Relaxed surfaces of LiRhAl2 (Fm-3m)

Miller indices refer to the conventional cell with roughly a = 6.0 Å. A slab's termination, or an adsorbate's site, needn't be the most stable one. Unless it was free, the lattice is the bulk crystal's, which may come from another functional.

A (110) slab (8 Al, 4 Li and 4 Rh atoms), relaxed in RPBE:
16
Lattice="4.2973 0 0 0 6.0773 0 0 0 20.7859" pbc="T T F"
Li 0 0 6.186
Al 2.149 1.518 7.225
Al 2.149 4.559 7.225
Rh 0 3.039 7.256
Al 0 1.435 9.146
Al 0 4.642 9.146
Li 2.149 3.039 9.399
Rh 2.149 0 9.509
Rh 0 3.039 11.276
Li 0 0 11.387
Al 2.149 1.604 11.64
Al 2.149 4.473 11.64
Rh 2.149 0 13.53
Al 0 1.521 13.561
Al 0 4.556 13.561
Li 2.149 3.039 14.6

A (110) slab with H added as an adsorbate (16 Al, 1 H, 8 Li and 8 Rh atoms), relaxed in RPBE with the first 16 atoms held:
33
Lattice="4.2973 6.0773 0 -4.2973 6.0773 0 0 0 20.7859" pbc="T T F"
Li 0 0 4.936
Li 0 6.077 4.936
Rh 0 3.039 6.006
Al -2.149 4.559 5.975
Al 2.149 4.559 5.975
Al -2.149 7.595 5.975
Al 2.149 7.595 5.975
Rh 0 9.116 6.006
Al 0 1.435 7.896
Al 0 4.642 7.896
Al 0 7.512 7.896
Al 0 10.72 7.896
Li -2.149 3.039 8.149
Li 2.149 3.039 8.149
Rh -2.149 6.077 8.259
Rh 2.149 6.077 8.259
Rh 0 9.115 10.026
Rh 0 3.038 10.05
Li 0 6.105 10.121
Li 0 12.128 10.122
Al -2.147 4.468 10.4
Al 2.147 4.468 10.4
Al -2.15 7.688 10.404
Al 2.15 7.688 10.404
Al 0 1.474 12.265
Al 0 4.599 12.262
Rh -2.148 6.075 12.298
Rh 2.148 6.075 12.298
Al 0 7.62 12.329
Al 0 10.607 12.326
Li -2.096 3.038 13.347
Li 2.096 3.038 13.347
H 0 3.036 13.412

A (110) slab with H added as an adsorbate (16 Al, 1 H, 8 Li and 8 Rh atoms), relaxed in RPBE with the first 16 atoms held:
33
Lattice="4.2973 6.0773 0 -4.2973 6.0773 0 0 0 20.7859" pbc="T T F"
Li 0 0 4.936
Li 0 6.077 4.936
Rh 0 3.039 6.006
Al -2.149 4.559 5.975
Al 2.149 4.559 5.975
Al -2.149 7.595 5.975
Al 2.149 7.595 5.975
Rh 0 9.116 6.006
Al 0 1.435 7.896
Al 0 4.642 7.896
Al 0 7.512 7.896
Al 0 10.72 7.896
Li -2.149 3.039 8.149
Li 2.149 3.039 8.149
Rh -2.149 6.077 8.259
Rh 2.149 6.077 8.259
Rh -0.013 9.11 10.038
Li 0.004 0.012 10.138
Rh -0.007 3.088 10.061
Li -0.001 6.083 10.147
Al -2.163 4.485 10.352
Al 2.157 4.48 10.377
Al -2.16 7.674 10.411
Al 2.159 7.697 10.377
Al 0.035 1.508 12.311
Al 0.065 4.566 12.325
Rh -2.158 5.975 12.33
Rh 2.17 6.098 12.26
Al 0.009 7.601 12.322
Al -0.04 10.621 12.287
Li -2.141 3.082 13.344
Li -2.131 9.076 13.447
H -1.366 4.944 13.503
